Relaxed structures from a DFT study of one Re atom on free-standing monolayer 1H-MoS2 with a 21.8° tilt boundary of pentagons and heptagons, with S-S bonds

They can include metastable forms and reference structures, such as a clean host or a free molecule. Learned potentials proposed many of the starting structures, and made any amorphous part.

A slab (Mo40ReS80, net moment 3 μB), relaxed in r2SCAN+rVV10:
121
Lattice="16.932 0 0 0 20.971 0 0 0 17" pbc="T T F"
S 12.345 0.008 6.934
S 6.544 1.064 6.886
S 14.978 1.572 6.922
S 4.002 3.011 6.928
S 12.529 3.201 6.919
S 7.161 4.013 6.937
S 15.615 4.44 6.908
S 1.723 5.015 6.949
S 10.14 5.04 6.939
S 13.127 6.221 6.95
S 2.356 8.202 6.917
S 10.749 8.255 6.915
S 5.443 9.02 6.881
S 13.858 9.116 6.879
S 5.511 11.898 6.88
S 13.944 11.947 6.877
S 2.439 12.7 6.908
S 10.87 12.782 6.911
S 4.923 14.856 6.95
S 13.33 14.877 6.944
S 1.918 15.812 6.922
S 10.345 15.971 6.94
S 15.847 16.726 6.938
S 7.381 16.956 6.946
S 4.324 17.829 6.904
S 12.789 17.911 6.939
S 15.351 19.689 6.92
S 6.692 19.934 6.876
S 3.699 20.862 6.908
S 0.908 1.479 7.038
S 9.641 1.716 7.01
S 4.749 6.036 6.953
S 7.853 7.171 6.961
S 16.347 7.361 6.952
S 8.402 10.482 6.982
S 16.863 10.508 6.973
S 16.457 13.692 6.951
S 7.995 13.779 6.961
S 1.377 18.924 6.961
S 9.799 19.195 6.981
Re 16.093 0.278 8.502
Mo 4.679 1.366 8.501
Mo 13.23 1.584 8.502
Mo 7.818 2.317 8.501
Mo 16.19 2.821 8.502
Mo 2.204 3.229 8.5
Mo 10.759 3.316 8.501
Mo 5.313 4.32 8.5
Mo 13.765 4.575 8.501
Mo 8.382 5.405 8.5
Mo 16.919 5.638 8.5
Mo 2.933 6.385 8.499
Mo 11.309 6.469 8.5
Mo 6.036 7.359 8.498
Mo 14.49 7.495 8.499
Mo 0.603 8.749 8.498
Mo 9.005 8.672 8.498
Mo 3.752 9.296 8.497
Mo 12.157 9.37 8.498
Mo 6.507 10.456 8.497
Mo 14.951 10.514 8.498
Mo 3.805 11.612 8.497
Mo 12.241 11.686 8.497
Mo 0.665 12.247 8.497
Mo 9.122 12.292 8.497
Mo 6.172 13.541 8.497
Mo 14.614 13.562 8.498
Mo 3.091 14.484 8.498
Mo 11.507 14.576 8.498
Mo 0.147 15.402 8.498
Mo 8.575 15.557 8.498
Mo 13.994 16.532 8.499
Mo 5.555 16.56 8.499
Mo 2.552 17.511 8.5
Mo 10.972 17.701 8.499
Mo 16.52 18.399 8.501
Mo 7.997 18.702 8.5
Mo 4.859 19.502 8.5
Mo 13.512 19.548 8.501
Mo 1.98 20.714 8.501
Mo 10.553 20.925 8.501
S 0.909 1.481 9.965
S 9.64 1.717 9.991
S 4.749 6.037 10.045
S 7.852 7.173 10.036
S 16.347 7.363 10.046
S 8.401 10.483 10.013
S 16.863 10.508 10.022
S 16.457 13.691 10.045
S 7.994 13.778 10.033
S 4.923 14.854 10.046
S 1.377 18.922 10.04
S 9.798 19.194 10.019
S 12.344 0.007 10.069
S 6.544 1.064 10.115
S 14.978 1.572 10.083
S 4.002 3.012 10.073
S 12.528 3.203 10.083
S 7.16 4.014 10.063
S 15.615 4.441 10.094
S 1.724 5.016 10.05
S 10.14 5.042 10.061
S 13.126 6.223 10.05
S 2.357 8.203 10.079
S 10.748 8.257 10.082
S 5.442 9.021 10.114
S 13.858 9.117 10.117
S 5.511 11.898 10.113
S 13.944 11.947 10.118
S 2.44 12.698 10.087
S 10.87 12.781 10.084
S 13.33 14.876 10.052
S 1.918 15.811 10.075
S 10.345 15.97 10.057
S 15.847 16.724 10.061
S 7.381 16.954 10.052
S 4.325 17.828 10.095
S 12.788 17.909 10.06
S 15.35 19.687 10.083
S 6.692 19.933 10.124
S 3.7 20.861 10.094

A slab (Mo40ReS80, net moment 3 μB), relaxed in r2SCAN+rVV10:
121
Lattice="16.932 0 0 0 20.971 0 0 0 17" pbc="T T F"
S 3.697 0.109 6.907
S 6.69 1.036 6.876
S 15.348 1.282 6.918
S 4.322 3.142 6.905
S 12.786 3.062 6.94
S 7.379 4.015 6.949
S 15.845 4.246 6.94
S 10.342 5.001 6.943
S 1.916 5.159 6.925
S 13.328 6.095 6.948
S 10.867 8.189 6.916
S 2.436 8.271 6.914
S 13.941 9.024 6.883
S 5.508 9.072 6.887
S 5.439 11.949 6.886
S 13.854 11.853 6.884
S 10.745 12.713 6.919
S 2.353 12.767 6.922
S 10.136 15.929 6.94
S 15.611 16.529 6.908
S 7.157 16.955 6.937
S 12.524 17.768 6.918
S 3.998 17.959 6.928
S 14.975 19.397 6.919
S 6.541 19.905 6.885
S 12.342 20.964 6.932
S 9.797 1.778 6.98
S 1.374 2.048 6.961
S 4.92 6.115 6.954
S 7.992 7.192 6.966
S 16.455 7.279 6.956
S 8.398 10.487 6.987
S 16.86 10.462 6.979
S 16.343 13.607 6.955
S 7.849 13.798 6.964
S 13.123 14.748 6.951
S 4.745 14.932 6.955
S 1.72 15.954 6.95
S 9.637 19.255 7.009
S 0.906 19.492 7.037
Mo 10.55 0.047 8.499
Mo 1.977 0.256 8.5
Mo 13.51 1.423 8.5
Mo 4.856 1.468 8.5
Mo 7.995 2.266 8.5
Mo 16.517 2.571 8.5
Mo 10.969 3.27 8.5
Mo 2.55 3.459 8.501
Mo 5.553 4.41 8.501
Mo 13.992 4.439 8.501
Mo 8.572 5.413 8.502
Mo 0.144 5.569 8.502
Mo 11.504 6.395 8.502
Mo 3.089 6.486 8.503
Mo 6.17 7.429 8.503
Mo 14.612 7.408 8.503
Mo 0.662 8.723 8.503
Mo 9.119 8.678 8.503
Mo 12.238 9.284 8.503
Mo 3.802 9.358 8.503
Mo 6.504 10.514 8.503
Mo 14.948 10.457 8.503
Mo 12.154 11.6 8.503
Mo 3.748 11.673 8.503
Mo 0.6 12.221 8.503
Mo 9.002 12.298 8.502
Mo 14.486 13.476 8.502
Mo 6.032 13.611 8.501
Mo 11.305 14.502 8.501
Mo 2.929 14.585 8.501
Mo 16.915 15.332 8.501
Mo 8.379 15.565 8.5
Mo 13.762 16.395 8.5
Mo 5.309 16.65 8.5
Mo 2.201 17.741 8.5
Mo 10.755 17.655 8.5
Mo 16.187 18.149 8.5
Mo 7.814 18.651 8.499
Mo 13.226 19.386 8.499
Mo 4.675 19.604 8.5
Re 16.089 20.692 8.499
S 9.797 1.776 10.019
S 1.374 2.047 10.04
S 7.992 7.191 10.038
S 16.455 7.278 10.05
S 8.398 10.488 10.018
S 16.86 10.462 10.027
S 16.344 13.608 10.049
S 7.849 13.799 10.039
S 4.745 14.934 10.047
S 9.636 19.256 9.989
S 0.905 19.491 9.963
S 3.697 0.108 10.093
S 6.69 1.035 10.124
S 15.347 1.282 10.082
S 4.322 3.141 10.097
S 12.786 3.06 10.061
S 7.379 4.014 10.054
S 15.845 4.244 10.063
S 10.342 4.999 10.06
S 1.916 5.158 10.079
S 4.92 6.114 10.05
S 13.328 6.093 10.056
S 10.867 8.188 10.089
S 2.437 8.271 10.092
S 13.941 9.023 10.123
S 5.509 9.072 10.119
S 13.854 11.854 10.122
S 5.439 11.95 10.118
S 10.745 12.715 10.085
S 2.353 12.768 10.083
S 13.123 14.75 10.052
S 10.136 15.93 10.061
S 1.72 15.955 10.051
S 15.611 16.53 10.093
S 7.157 16.956 10.063
S 12.524 17.769 10.082
S 3.998 17.959 10.072
S 14.974 19.398 10.08
S 6.541 19.904 10.114
S 12.342 20.963 10.067

A slab (Mo40ReS80, net moment 3 μB), relaxed in r2SCAN+rVV10:
121
Lattice="16.932 0 0 0 20.971 0 0 0 17" pbc="T T F"
S 3.711 -0.001 6.895
S 12.337 -0.001 6.935
S 6.642 1.045 6.875
S 15.163 1.421 6.934
S 4.2 3.072 6.905
S 12.658 3.139 6.917
S 7.277 4.015 6.938
S 15.717 4.337 6.907
S 10.242 5.037 6.938
S 1.808 5.085 6.941
S 4.818 6.077 6.949
S 13.22 6.162 6.939
S 16.373 7.319 6.95
S 2.366 8.242 6.908
S 10.782 8.237 6.904
S 5.453 9.048 6.883
S 13.874 9.075 6.875
S 5.451 11.926 6.887
S 13.872 11.898 6.879
S 2.364 12.732 6.914
S 10.78 12.736 6.91
S 13.216 14.808 6.948
S 10.238 15.933 6.948
S 15.712 16.63 6.915
S 7.272 16.952 6.946
S 12.653 17.828 6.924
S 4.195 17.897 6.912
S 15.156 19.543 6.938
S 6.639 19.919 6.879
S 1.216 1.847 7.011
S 9.736 1.759 6.992
S 7.903 7.185 6.958
S 8.376 10.487 6.979
S 16.832 10.487 6.971
S 16.37 13.653 6.958
S 7.9 13.787 6.966
S 4.814 14.894 6.958
S 1.804 15.887 6.951
S 1.21 19.126 7.016
S 9.731 19.212 6.999
Mo 1.995 0.002 8.498
Mo 10.55 0.003 8.501
Mo 4.798 1.414 8.498
Mo 13.355 1.519 8.499
Mo 7.925 2.295 8.497
Mo 16.355 2.695 8.497
Mo 2.429 3.338 8.496
Mo 10.877 3.311 8.496
Mo 5.442 4.369 8.495
Mo 13.874 4.511 8.495
Mo 8.469 5.417 8.495
Mo 0.031 5.601 8.495
Mo 2.991 6.453 8.495
Mo 11.397 6.459 8.495
Mo 6.085 7.402 8.495
Mo 14.524 7.466 8.495
Mo 0.606 8.736 8.497
Mo 9.042 8.677 8.496
Mo 3.742 9.338 8.497
Mo 12.167 9.34 8.497
Mo 6.484 10.485 8.499
Mo 14.924 10.485 8.499
Mo 3.741 11.633 8.501
Mo 12.166 11.63 8.5
Mo 0.604 12.234 8.502
Mo 9.04 12.294 8.501
Mo 14.522 13.504 8.503
Mo 6.082 13.569 8.503
Mo 2.988 14.519 8.504
Mo 11.394 14.511 8.504
Mo 0.027 15.368 8.504
Mo 8.466 15.554 8.504
Mo 13.87 16.458 8.505
Mo 5.438 16.602 8.504
Mo 2.424 17.636 8.504
Mo 10.873 17.66 8.504
Mo 16.351 18.273 8.504
Mo 7.92 18.672 8.503
Mo 13.349 19.45 8.503
Mo 4.795 19.557 8.502
Re 16.078 20.968 8.503
S 1.216 1.849 9.984
S 9.736 1.763 10.003
S 1.808 5.086 10.049
S 4.818 6.077 10.041
S 7.903 7.183 10.032
S 16.373 7.317 10.041
S 8.376 10.483 10.018
S 16.832 10.483 10.027
S 16.37 13.65 10.049
S 7.9 13.785 10.04
S 4.815 14.893 10.05
S 1.21 19.131 9.989
S 9.731 19.215 10.007
S 3.71 0.003 10.104
S 12.337 0.003 10.067
S 6.643 1.049 10.121
S 15.162 1.426 10.066
S 4.2 3.075 10.087
S 12.657 3.143 10.076
S 7.277 4.017 10.053
S 15.716 4.339 10.084
S 10.241 5.038 10.051
S 13.22 6.162 10.051
S 2.366 8.24 10.085
S 10.782 8.235 10.088
S 5.452 9.045 10.111
S 13.874 9.071 10.118
S 5.451 11.922 10.115
S 13.872 11.895 10.122
S 2.364 12.728 10.09
S 10.78 12.733 10.093
S 13.216 14.807 10.06
S 1.804 15.887 10.058
S 10.238 15.933 10.06
S 15.713 16.631 10.094
S 7.273 16.953 10.063
S 12.653 17.829 10.084
S 4.196 17.899 10.095
S 15.155 19.545 10.069
S 6.638 19.922 10.125

A slab (Mo40ReS80, net moment 1 μB), relaxed in r2SCAN+rVV10:
121
Lattice="16.932 0 0 0 20.971 0 0 0 17" pbc="T T F"
S 3.715 0 6.898
S 12.34 0 6.929
S 6.645 1.049 6.877
S 15.162 1.427 6.926
S 4.204 3.072 6.909
S 12.659 3.143 6.917
S 7.28 4.017 6.941
S 15.72 4.341 6.908
S 10.244 5.038 6.942
S 1.812 5.085 6.944
S 13.223 6.163 6.942
S 2.371 8.241 6.91
S 10.787 8.236 6.908
S 5.458 9.046 6.885
S 13.879 9.074 6.877
S 5.458 11.924 6.885
S 13.879 11.897 6.877
S 2.371 12.729 6.91
S 10.787 12.734 6.907
S 13.223 14.807 6.942
S 1.812 15.886 6.944
S 10.244 15.932 6.942
S 15.72 16.63 6.907
S 7.28 16.953 6.941
S 12.659 17.828 6.916
S 4.204 17.898 6.908
S 15.163 19.544 6.927
S 6.645 19.922 6.877
S 1.219 1.843 7.012
S 9.738 1.76 6.993
S 4.822 6.077 6.953
S 7.907 7.184 6.962
S 16.378 7.319 6.953
S 8.382 10.485 6.98
S 16.838 10.485 6.971
S 16.378 13.651 6.953
S 7.907 13.786 6.962
S 4.822 14.894 6.953
S 1.219 19.127 7.012
S 9.738 19.212 6.993
Mo 1.999 0 8.502
Mo 10.555 0 8.497
Re 16.084 0 8.49
Mo 4.801 1.414 8.501
Mo 13.357 1.52 8.494
Mo 7.928 2.296 8.499
Mo 16.358 2.696 8.495
Mo 2.431 3.337 8.499
Mo 10.88 3.311 8.498
Mo 5.445 4.369 8.499
Mo 13.878 4.512 8.497
Mo 8.473 5.417 8.499
Mo 0.034 5.602 8.498
Mo 2.995 6.452 8.498
Mo 11.401 6.459 8.499
Mo 6.089 7.402 8.499
Mo 14.529 7.466 8.499
Mo 0.611 8.737 8.499
Mo 9.046 8.677 8.499
Mo 3.748 9.338 8.499
Mo 12.173 9.34 8.499
Mo 6.49 10.485 8.499
Mo 14.93 10.485 8.499
Mo 3.748 11.633 8.499
Mo 12.173 11.631 8.499
Mo 0.611 12.234 8.499
Mo 9.046 12.294 8.499
Mo 14.529 13.504 8.498
Mo 6.089 13.569 8.499
Mo 2.995 14.518 8.498
Mo 11.401 14.512 8.498
Mo 0.034 15.369 8.498
Mo 8.473 15.554 8.499
Mo 13.878 16.459 8.497
Mo 5.445 16.601 8.499
Mo 2.431 17.634 8.499
Mo 10.88 17.66 8.498
Mo 16.358 18.275 8.495
Mo 7.928 18.674 8.499
Mo 13.357 19.451 8.494
Mo 4.801 19.556 8.501
S 1.218 1.848 9.986
S 9.74 1.758 10.003
S 4.821 6.077 10.045
S 7.907 7.184 10.036
S 16.378 7.318 10.044
S 8.381 10.485 10.019
S 16.838 10.485 10.027
S 16.378 13.652 10.044
S 7.907 13.786 10.036
S 4.821 14.893 10.044
S 1.218 19.122 9.985
S 9.74 19.213 10.002
S 3.716 0 10.106
S 12.343 0 10.06
S 6.646 1.048 10.123
S 15.165 1.423 10.058
S 4.203 3.074 10.091
S 12.662 3.14 10.076
S 7.28 4.017 10.057
S 15.72 4.338 10.086
S 10.245 5.037 10.055
S 1.811 5.085 10.052
S 13.224 6.162 10.054
S 2.371 8.241 10.087
S 10.787 8.236 10.091
S 5.457 9.047 10.113
S 13.879 9.073 10.121
S 5.458 11.924 10.113
S 13.88 11.898 10.121
S 2.371 12.73 10.087
S 10.787 12.735 10.091
S 13.224 14.809 10.054
S 1.811 15.885 10.052
S 10.246 15.934 10.055
S 15.72 16.633 10.086
S 7.28 16.953 10.057
S 12.662 17.831 10.076
S 4.203 17.896 10.091
S 15.166 19.548 10.058
S 6.646 19.922 10.123
